Relaxed crystal structures

RuN2 (Pnnm), relaxed in r2SCAN:
{"group": "Pnnm", "cell": {"a": 4.065, "b": 4.889, "c": 2.71}, "sites": [["Ru", "2a", 0, 0, 0], ["N", "4g", 0.1218, 0.409, 0]]}

CaVN2 (R-3m), relaxed in PBEsol:
{"group": "R-3m", "cell": {"a": 3.013, "c": 16.086}, "sites": [["Ca", "3a", 0, 0, 0], ["V", "3b", 0, 0, 0.5], ["N", "6c", 0, 0, 0.2345]]}

NiTaN2 (C2/m), relaxed in r2SCAN:
{"group": "C2/m", "cell": {"a": 11.546, "b": 3.144, "c": 5.432, "beta": 97.87}, "sites": [["Ni", "4i", 0.2488, 0, 0.8291], ["Ta", "2a", 0, 0, 0], ["Ta", "2d", 0, 0.5, 0.5], ["N", "4i", 0.092, 0, 0.6923], ["N", "4i", 0.4074, 0, 0.8049]]}

CuTaN2 (R-3m), no spin, relaxed in r2SCAN:
{"group": "R-3m", "cell": {"a": 3.139, "c": 17.388}, "sites": [["Cu", "3a", 0, 0, 0], ["Ta", "3b", 0, 0, 0.5], ["N", "6c", 0, 0, 0.1061]]}

NiHf2N3 (C2/m), relaxed in r2SCAN:
{"group": "C2/m", "cell": {"a": 16.563, "b": 3.269, "c": 5.667, "beta": 95.8}, "sites": [["Ni", "4i", 0.2489, 0, 0.8369], ["Hf", "4i", 0.0851, 0, 0.3602], ["Hf", "4i", 0.5872, 0, 0.8615], ["N", "2a", 0, 0, 0], ["N", "2d", 0, 0.5, 0.5], ["N", "4i", 0.1408, 0, 0.7065], ["N", "4i", 0.6409, 0, 0.2116]]}

La4NiTi2N7 (Immm), relaxed in r2SCAN:
{"group": "Immm", "cell": {"a": 3.839, "b": 4.029, "c": 27.509}, "sites": [["Ni", "2a", 0, 0, 0], ["N", "2b", 0.5, 0, 0], ["La", "4i", 0, 0, 0.4285], ["La", "4i", 0, 0, 0.3001], ["Ti", "4i", 0, 0, 0.1408], ["N", "4i", 0, 0, 0.2099], ["N", "4j", 0.5, 0, 0.1242], ["N", "4j", 0.5, 0, 0.3737]]}

La4NiZr2N7 (Immm), relaxed in r2SCAN:
{"group": "Immm", "cell": {"a": 3.928, "b": 4.211, "c": 28.098}, "sites": [["Ni", "2a", 0, 0, 0], ["N", "2b", 0.5, 0, 0], ["La", "4i", 0, 0, 0.4304], ["La", "4i", 0, 0, 0.297], ["Zr", "4i", 0, 0, 0.1386], ["N", "4i", 0, 0, 0.2135], ["N", "4j", 0.5, 0, 0.1158], ["N", "4j", 0.5, 0, 0.3763]]}

Sr2La2NiTa2N7 (Immm), relaxed in PBEsol:
{"group": "Immm", "cell": {"a": 3.861, "b": 4.103, "c": 27.508}, "sites": [["Ni", "2a", 0, 0, 0], ["N", "2b", 0.5, 0, 0], ["Sr", "4i", 0, 0, 0.4335], ["La", "4i", 0, 0, 0.3011], ["Ta", "4i", 0, 0, 0.1408], ["N", "4i", 0, 0, 0.2111], ["N", "4j", 0.5, 0, 0.1256], ["N", "4j", 0.5, 0, 0.3681]]}

La4NiTi2N7 (P42/mmc), relaxed in PBEsol:
{"group": "P4_2/mmc", "cell": {"a": 3.89, "c": 27.289}, "sites": [["Ni", "2c", 0, 0.5, 0], ["N", "2a", 0, 0, 0], ["La", "4i", 0, 0.5, 0.4292], ["La", "4i", 0, 0.5, 0.3002], ["Ti", "4i", 0, 0.5, 0.1402], ["N", "4i", 0, 0.5, 0.2099], ["N", "4g", 0, 0, 0.1263], ["N", "4h", 0.5, 0.5, 0.1234]]}

La4NiHfTiN7 (P42mc), relaxed in PBEsol:
{"group": "P4_2mc", "cell": {"a": 3.948, "c": 27.587}, "sites": [["Ni", "2c", 0, 0.5, 0], ["N", "2a", 0, 0, -0.0003], ["La", "2c", 0, 0.5, 0.5675], ["La", "2c", 0, 0.5, 0.6928], ["La", "2c", 0, 0.5, 0.428], ["La", "2c", 0, 0.5, 0.29], ["Ti", "2c", 0, 0.5, 0.1351], ["Hf", "2c", 0, 0.5, 0.8567], ["N", "2c", 0, 0.5, 0.2043], ["N", "2c", 0, 0.5, 0.7815], ["N", "2a", 0, 0, 0.123], ["N", "2a", 0, 0, 0.876], ["N", "2b", 0.5, 0.5, 0.1197], ["N", "2b", 0.5, 0.5, 0.8789]]}

La4NiTi2N7 (P42/mmc), relaxed in r2SCAN:
{"group": "P4_2/mmc", "cell": {"a": 3.931, "c": 27.513}, "sites": [["Ni", "2c", 0, 0.5, 0], ["N", "2a", 0, 0, 0], ["La", "4i", 0, 0.5, 0.4285], ["La", "4i", 0, 0.5, 0.3002], ["Ti", "4i", 0, 0.5, 0.1407], ["N", "4i", 0, 0.5, 0.2098], ["N", "4g", 0, 0, 0.1271], ["N", "4h", 0.5, 0.5, 0.1235]]}

La4NiTi2N7 (I4mm), relaxed in r2SCAN:
{"group": "I4mm", "cell": {"a": 3.971, "c": 27.37}, "sites": [["La", "2a", 0, 0, 0.5], ["La", "2a", 0, 0, 0.6288], ["La", "2a", 0, 0, 0.2264], ["La", "2a", 0, 0, 0.3711], ["Ti", "2a", 0, 0, 0.0732], ["Ti", "2a", 0, 0, 0.9234], ["Ni", "2a", 0, 0, 0.7887], ["N", "4b", 0, 0.5, 0.0604], ["N", "4b", 0, 0.5, 0.935], ["N", "2a", 0, 0, 0.1438], ["N", "2a", 0, 0, 0.7231], ["N", "2a", 0, 0, 0.8535]]}

La4NiTi2N7 (Immm), relaxed in r2SCAN:
{"group": "Immm", "cell": {"a": 3.964, "b": 3.685, "c": 28.116}, "sites": [["Ni", "2a", 0, 0, 0], ["N", "2b", 0.5, 0, 0], ["N", "4i", 0, 0, 0.0725], ["La", "4i", 0, 0, 0.4392], ["La", "4i", 0, 0, 0.152], ["N", "4i", 0, 0, 0.3398], ["Ti", "4i", 0, 0, 0.2729], ["N", "4j", 0.5, 0, 0.257]]}
